Relaxed structures: ScCd3AlO6

Hydrostatic pressure was applied to ScCd3AlO6. The atoms and the lattice relaxed at each pressure.

ScCd3AlO6 (R3m), relaxed in HSE06:
{"group": "R3m", "cell": {"a": 3.373, "c": 44.655}, "sites": [["Al", "3a", 0, 0, 0.3945], ["Cd", "3a", 0, 0, 0.0002], ["Cd", "3a", 0, 0, 0.1223], ["Cd", "3a", 0, 0, 0.5249], ["O", "3a", 0, 0, 0.0608], ["O", "3a", 0, 0, 0.1711], ["O", "3a", 0, 0, 0.3529], ["O", "3a", 0, 0, 0.4357], ["O", "3a", 0, 0, 0.5738], ["O", "3a", 0, 0, 0.9508], ["Sc", "3a", 0, 0, 0.2626]]}

ScCd3AlO6 (R3m), relaxed in r2SCANh:
{"group": "R3m", "cell": {"a": 3.358, "c": 44.72}, "sites": [["Al", "3a", 0, 0, 0.3944], ["Cd", "3a", 0, 0, 0.0001], ["Cd", "3a", 0, 0, 0.1224], ["Cd", "3a", 0, 0, 0.5251], ["O", "3a", 0, 0, 0.0608], ["O", "3a", 0, 0, 0.171], ["O", "3a", 0, 0, 0.353], ["O", "3a", 0, 0, 0.4355], ["O", "3a", 0, 0, 0.5738], ["O", "3a", 0, 0, 0.9509], ["Sc", "3a", 0, 0, 0.2626]]}

ScCd3AlO6 (R3m), at 4 GPa, relaxed in HSE06:
{"group": "R3m", "cell": {"a": 3.334, "c": 44.451}, "sites": [["Al", "3a", 0, 0, 0.3944], ["Cd", "3a", 0, 0, 0.1226], ["Cd", "3a", 0, 0, 0.5252], ["Cd", "3a", 0, 0, 0.9998], ["O", "3a", 0, 0, 0.0608], ["O", "3a", 0, 0, 0.171], ["O", "3a", 0, 0, 0.3528], ["O", "3a", 0, 0, 0.4357], ["O", "3a", 0, 0, 0.5737], ["O", "3a", 0, 0, 0.9508], ["Sc", "3a", 0, 0, 0.2625]]}

ScCd3AlO6 (R3m), at 4 GPa, relaxed in PBEsol:
{"group": "R3m", "cell": {"a": 3.311, "c": 44.627}, "sites": [["Al", "3a", 0, 0, 0.3944], ["Cd", "3a", 0, 0, 0.1232], ["Cd", "3a", 0, 0, 0.5258], ["Cd", "3a", 0, 0, 0.9991], ["O", "3a", 0, 0, 0.0606], ["O", "3a", 0, 0, 0.1711], ["O", "3a", 0, 0, 0.3527], ["O", "3a", 0, 0, 0.4356], ["O", "3a", 0, 0, 0.5738], ["O", "3a", 0, 0, 0.9506], ["Sc", "3a", 0, 0, 0.2625]]}

ScCd3AlO6 (R3m), at 4 GPa, relaxed in r2SCAN:
{"group": "R3m", "cell": {"a": 3.323, "c": 44.734}, "sites": [["Al", "3a", 0, 0, 0.6056], ["Cd", "3a", 0, 0, 0.0005], ["Cd", "3a", 0, 0, 0.4745], ["Cd", "3a", 0, 0, 0.8772], ["O", "3a", 0, 0, 0.0492], ["O", "3a", 0, 0, 0.4263], ["O", "3a", 0, 0, 0.5646], ["O", "3a", 0, 0, 0.647], ["O", "3a", 0, 0, 0.8291], ["O", "3a", 0, 0, 0.9393], ["Sc", "3a", 0, 0, 0.7374]]}

ScCd3AlO6 (R3m), at 4 GPa, relaxed in r2SCANh:
{"group": "R3m", "cell": {"a": 3.32, "c": 44.539}, "sites": [["Al", "3a", 0, 0, 0.6056], ["Cd", "3a", 0, 0, 0.0003], ["Cd", "3a", 0, 0, 0.4746], ["Cd", "3a", 0, 0, 0.8773], ["O", "3a", 0, 0, 0.0491], ["O", "3a", 0, 0, 0.4263], ["O", "3a", 0, 0, 0.5645], ["O", "3a", 0, 0, 0.647], ["O", "3a", 0, 0, 0.8291], ["O", "3a", 0, 0, 0.9393], ["Sc", "3a", 0, 0, 0.7374]]}

ScCd3AlO6 (R3m), at 8 GPa, relaxed in HSE06:
{"group": "R3m", "cell": {"a": 3.299, "c": 44.283}, "sites": [["Al", "3a", 0, 0, 0.3944], ["Cd", "3a", 0, 0, 0.1229], ["Cd", "3a", 0, 0, 0.5255], ["Cd", "3a", 0, 0, 0.9995], ["O", "3a", 0, 0, 0.0607], ["O", "3a", 0, 0, 0.171], ["O", "3a", 0, 0, 0.3528], ["O", "3a", 0, 0, 0.4356], ["O", "3a", 0, 0, 0.5737], ["O", "3a", 0, 0, 0.9508], ["Sc", "3a", 0, 0, 0.2625]]}

ScCd3AlO6 (R3m), at 8 GPa, relaxed in PBEsol:
{"group": "R3m", "cell": {"a": 3.275, "c": 44.482}, "sites": [["Al", "3a", 0, 0, 0.3944], ["Cd", "3a", 0, 0, 0.1235], ["Cd", "3a", 0, 0, 0.5261], ["Cd", "3a", 0, 0, 0.9988], ["O", "3a", 0, 0, 0.0606], ["O", "3a", 0, 0, 0.1711], ["O", "3a", 0, 0, 0.3527], ["O", "3a", 0, 0, 0.4356], ["O", "3a", 0, 0, 0.5738], ["O", "3a", 0, 0, 0.9506], ["Sc", "3a", 0, 0, 0.2625]]}

ScCd3AlO6 (R3m), at 8 GPa, relaxed in r2SCAN:
{"group": "R3m", "cell": {"a": 3.287, "c": 44.586}, "sites": [["Al", "3a", 0, 0, 0.3944], ["Cd", "3a", 0, 0, 0.1231], ["Cd", "3a", 0, 0, 0.5258], ["Cd", "3a", 0, 0, 0.9992], ["O", "3a", 0, 0, 0.0606], ["O", "3a", 0, 0, 0.1709], ["O", "3a", 0, 0, 0.353], ["O", "3a", 0, 0, 0.4353], ["O", "3a", 0, 0, 0.5737], ["O", "3a", 0, 0, 0.9508], ["Sc", "3a", 0, 0, 0.2626]]}

ScCd3AlO6 (R3m), at 8 GPa, relaxed in r2SCANh:
{"group": "R3m", "cell": {"a": 3.286, "c": 44.389}, "sites": [["Al", "3a", 0, 0, 0.3944], ["Cd", "3a", 0, 0, 0.123], ["Cd", "3a", 0, 0, 0.5256], ["Cd", "3a", 0, 0, 0.9994], ["O", "3a", 0, 0, 0.0607], ["O", "3a", 0, 0, 0.1709], ["O", "3a", 0, 0, 0.353], ["O", "3a", 0, 0, 0.4354], ["O", "3a", 0, 0, 0.5736], ["O", "3a", 0, 0, 0.9509], ["Sc", "3a", 0, 0, 0.2626]]}

ScCd3AlO6 (R3m), at 12 GPa, relaxed in HSE06:
{"group": "R3m", "cell": {"a": 3.268, "c": 44.142}, "sites": [["Al", "3a", 0, 0, 0.6056], ["Cd", "3a", 0, 0, 0.0007], ["Cd", "3a", 0, 0, 0.4743], ["Cd", "3a", 0, 0, 0.8769], ["O", "3a", 0, 0, 0.0492], ["O", "3a", 0, 0, 0.4264], ["O", "3a", 0, 0, 0.5644], ["O", "3a", 0, 0, 0.6471], ["O", "3a", 0, 0, 0.829], ["O", "3a", 0, 0, 0.9393], ["Sc", "3a", 0, 0, 0.7375]]}

ScCd3AlO6 (R3m), at 12 GPa, relaxed in PBEsol:
{"group": "R3m", "cell": {"a": 3.241, "c": 44.363}, "sites": [["Al", "3a", 0, 0, 0.3944], ["Cd", "3a", 0, 0, 0.1237], ["Cd", "3a", 0, 0, 0.5263], ["Cd", "3a", 0, 0, 0.9985], ["O", "3a", 0, 0, 0.0605], ["O", "3a", 0, 0, 0.171], ["O", "3a", 0, 0, 0.3528], ["O", "3a", 0, 0, 0.4355], ["O", "3a", 0, 0, 0.5737], ["O", "3a", 0, 0, 0.9506], ["Sc", "3a", 0, 0, 0.2625]]}

ScCd3AlO6 (R3m), at 12 GPa, relaxed in r2SCAN:
{"group": "R3m", "cell": {"a": 3.255, "c": 44.463}, "sites": [["Al", "3a", 0, 0, 0.3944], ["Cd", "3a", 0, 0, 0.1234], ["Cd", "3a", 0, 0, 0.526], ["Cd", "3a", 0, 0, 0.999], ["O", "3a", 0, 0, 0.0606], ["O", "3a", 0, 0, 0.1708], ["O", "3a", 0, 0, 0.3531], ["O", "3a", 0, 0, 0.4353], ["O", "3a", 0, 0, 0.5736], ["O", "3a", 0, 0, 0.9508], ["Sc", "3a", 0, 0, 0.2626]]}

ScCd3AlO6 (R3m), at 12 GPa, relaxed in r2SCANh:
{"group": "R3m", "cell": {"a": 3.254, "c": 44.265}, "sites": [["Al", "3a", 0, 0, 0.6056], ["Cd", "3a", 0, 0, 0.0009], ["Cd", "3a", 0, 0, 0.4742], ["Cd", "3a", 0, 0, 0.8768], ["O", "3a", 0, 0, 0.0491], ["O", "3a", 0, 0, 0.4264], ["O", "3a", 0, 0, 0.5646], ["O", "3a", 0, 0, 0.647], ["O", "3a", 0, 0, 0.8291], ["O", "3a", 0, 0, 0.9394], ["Sc", "3a", 0, 0, 0.7374]]}

ScCd3AlO6 (R3m), at 16 GPa, relaxed in HSE06:
{"group": "R3m", "cell": {"a": 3.238, "c": 44.023}, "sites": [["Al", "3a", 0, 0, 0.3944], ["Cd", "3a", 0, 0, 0.1233], ["Cd", "3a", 0, 0, 0.5259], ["Cd", "3a", 0, 0, 0.999], ["O", "3a", 0, 0, 0.0606], ["O", "3a", 0, 0, 0.1709], ["O", "3a", 0, 0, 0.3529], ["O", "3a", 0, 0, 0.4355], ["O", "3a", 0, 0, 0.5736], ["O", "3a", 0, 0, 0.9508], ["Sc", "3a", 0, 0, 0.2625]]}

ScCd3AlO6 (R3m), at 16 GPa, relaxed in PBEsol:
{"group": "R3m", "cell": {"a": 3.211, "c": 44.265}, "sites": [["Al", "3a", 0, 0, 0.3943], ["Cd", "3a", 0, 0, 0.1239], ["Cd", "3a", 0, 0, 0.5265], ["Cd", "3a", 0, 0, 0.9983], ["O", "3a", 0, 0, 0.0605], ["O", "3a", 0, 0, 0.1709], ["O", "3a", 0, 0, 0.3529], ["O", "3a", 0, 0, 0.4353], ["O", "3a", 0, 0, 0.5736], ["O", "3a", 0, 0, 0.9507], ["Sc", "3a", 0, 0, 0.2625]]}

ScCd3AlO6 (R3m), at 16 GPa, relaxed in r2SCAN:
{"group": "R3m", "cell": {"a": 3.225, "c": 44.361}, "sites": [["Al", "3a", 0, 0, 0.3944], ["Cd", "3a", 0, 0, 0.1236], ["Cd", "3a", 0, 0, 0.5262], ["Cd", "3a", 0, 0, 0.9987], ["O", "3a", 0, 0, 0.0606], ["O", "3a", 0, 0, 0.1708], ["O", "3a", 0, 0, 0.3531], ["O", "3a", 0, 0, 0.4352], ["O", "3a", 0, 0, 0.5735], ["O", "3a", 0, 0, 0.9509], ["Sc", "3a", 0, 0, 0.2626]]}

ScCd3AlO6 (R3m), at 16 GPa, relaxed in r2SCANh:
{"group": "R3m", "cell": {"a": 3.225, "c": 44.16}, "sites": [["Al", "3a", 0, 0, 0.3944], ["Cd", "3a", 0, 0, 0.1234], ["Cd", "3a", 0, 0, 0.5261], ["Cd", "3a", 0, 0, 0.9989], ["O", "3a", 0, 0, 0.0606], ["O", "3a", 0, 0, 0.1708], ["O", "3a", 0, 0, 0.353], ["O", "3a", 0, 0, 0.4353], ["O", "3a", 0, 0, 0.5735], ["O", "3a", 0, 0, 0.9509], ["Sc", "3a", 0, 0, 0.2626]]}
